Relaxed surfaces of TeS3Cd4 (I-42m)

Miller indices refer to the conventional cell with roughly a = 6.0 Å, c = 12.1 Å. A slab's termination, or an adsorbate's site, needn't be the most stable one. Unless it was free, the lattice is the bulk crystal's, which may come from another functional.

A (110) slab (12 Cd, 9 S and 3 Te atoms), relaxed in r2SCAN with the first 8 atoms held:
24
Lattice="7.3883 0 0 -2.4279 6.978 0 0 0 25.2347" pbc="T T F"
Te 0 0 11.471
Cd 0.028 2.794 11.471
S 2.48 3.489 11.471
Cd 2.331 6.034 11.471
Cd 3.781 2.564 13.458
S 3.694 0 13.611
S -1.214 3.489 13.611
Cd -1.127 6.053 13.764
Te 2.593 3.409 6.854
S -2.409 6.964 7.085
Cd 0.222 2.348 7.762
Cd 2.816 5.997 7.762
Cd -1.158 6.076 9.079
Cd 3.678 2.638 9.333
S 3.643 0.036 9.386
S 6.124 3.526 9.386
Te 2.46 3.503 15.734
Cd -0.165 2.555 15.786
Cd 2.493 6.294 15.786
S -2.425 6.976 15.785
Cd -0.845 5.853 17.396
Cd 4.125 2.32 17.581
S -1.109 3.449 17.964
S 1.338 6.892 17.964

A (102) slab (20 Cd, 15 S and 5 Te atoms), relaxed in r2SCAN:
40
Lattice="6.0538 0 0 0 17.0776 0 0 0 23.2" pbc="T T F"
Te 3.062 2.102 6.889
S 3.054 6.296 7.286
S 3.085 10.747 7.307
S 2.965 14.815 7.258
Cd 2.115 8.526 7.71
Cd 1.681 4.304 7.816
Cd 1.799 16.923 7.822
Cd 1.782 12.746 7.93
Cd 4.525 14.901 9.243
Cd 4.435 2.065 9.347
Cd 4.374 6.189 9.444
Te 5.954 8.51 9.395
S 5.926 17.041 9.42
S 5.939 4.16 9.535
Cd 4.302 10.783 9.525
S 5.926 12.769 9.535
Cd 1.29 0.077 11.536
S 2.935 2.07 11.483
Cd 1.517 4.225 11.535
S 2.962 6.348 11.6
Te 2.954 14.886 11.6
Cd 1.517 8.47 11.665
S 2.935 10.625 11.717
Cd 1.29 12.618 11.664
Cd 4.302 1.913 13.675
S 5.939 8.535 13.665
S 5.926 17.003 13.665
Te 5.954 4.185 13.805
Cd 4.374 6.506 13.756
S 5.926 12.731 13.78
Cd 4.435 10.63 13.853
Cd 4.525 14.871 13.957
Cd 1.782 17.027 15.27
Cd 1.681 8.391 15.384
Cd 1.799 12.85 15.378
Cd 2.115 4.169 15.49
S 3.085 1.948 15.893
S 3.054 6.399 15.914
S 2.965 14.958 15.942
Te 3.062 10.593 16.311

A (001) slab (12 Cd, 9 S and 3 Te atoms), relaxed in r2SCAN with the first 14 atoms held:
24
Lattice="6.0538 0 0 0 6.0538 0 0 0 32.4455" pbc="T T F"
S 0 0 11.616
Te 3.027 3.027 11.616
Cd 1.405 1.405 13.212
Cd 4.649 4.649 13.212
S 3.027 0 14.626
S 0 3.027 14.626
Cd 4.432 1.622 16.041
Cd 1.622 4.432 16.041
Te 0 0 17.637
S 3.027 3.027 17.637
Cd 1.622 1.622 19.234
Cd 4.432 4.432 19.234
S 3.027 0 20.648
S 0 3.027 20.648
Cd 1.6 1.6 8.357
S 5.909 3.144 8.549
S 3.144 5.909 8.549
Cd 4.633 1.397 10
Cd 1.397 4.633 10
Cd 4.576 1.463 22.078
Cd 1.463 4.576 22.078
S 5.873 5.873 23.55
Cd 1.456 1.456 23.935
Te 3.304 3.304 23.883

A (103) slab (32 Cd, 24 S and 8 Te atoms), relaxed in r2SCAN with the first 22 atoms held:
64
Lattice="11.3086 0 0 3.2408 11.6659 0 0 0 27.763" pbc="T T F"
Cd 4.695 0.379 11.774
Cd 6.316 6.212 11.774
Te 8.034 4.051 12.209
Te 9.654 9.884 12.209
Cd 10.62 5.016 12.643
Cd 12.24 10.849 12.643
S 12.068 2.931 13.045
S 13.688 8.764 13.045
Cd 3.191 3.714 13.328
Cd 4.811 9.547 13.328
S 4.793 1.81 13.881
S 6.413 7.643 13.881
Cd 7.147 2.614 14.435
Cd 8.768 8.447 14.435
S 8.827 0.689 14.718
S 10.447 6.522 14.718
Cd 11.143 1.729 15.12
Cd 12.763 7.562 15.12
Te 3.172 5.402 15.554
Te 4.793 11.235 15.554
Cd 4.138 0.533 15.988
Cd 5.759 6.366 15.988
S 6.41 11.003 7.121
S 8.905 3.674 7.974
S 10.442 9.621 7.956
Cd 8.564 11.217 8.075
Te 1.622 2.382 8.442
Te 3.217 8.271 8.518
Cd 7.849 5.626 8.702
Cd 12.632 10.193 8.932
Cd 11.154 4.346 9.007
Cd 5.48 9.827 9.01
S 5.651 1.588 9.707
Cd 3.83 3.328 9.709
S 7.144 7.597 9.765
Cd 9.669 8.284 9.926
Cd 8.076 2.283 9.989
S 9.73 0.439 10.547
S 11.256 6.318 10.543
Cd 2.377 7.234 10.946
Cd 0.825 1.323 10.971
S 3.97 5.19 11.373
S 5.616 10.993 11.368
S 7.21 4.275 16.39
S 8.857 10.108 16.393
Cd 9.598 5.236 16.797
Cd 11.238 10.986 16.812
S 11.201 3.229 17.169
S 12.852 8.959 17.267
Cd 2.269 3.893 17.774
Cd 3.911 9.877 17.832
S 5.745 8.001 17.984
S 3.964 2.039 18.069
Cd 6.426 2.58 18.067
Cd 8.316 9.068 18.741
Cd 10.491 1.438 18.767
Cd 11.958 7.183 18.82
Cd 4.147 6.659 19.058
Te 7.917 0.687 19.3
Te 9.376 6.523 19.251
Cd 3.15 0.131 19.71
S 2.268 5.491 19.812
S 3.954 11.447 19.782
S 8.137 10.516 20.656
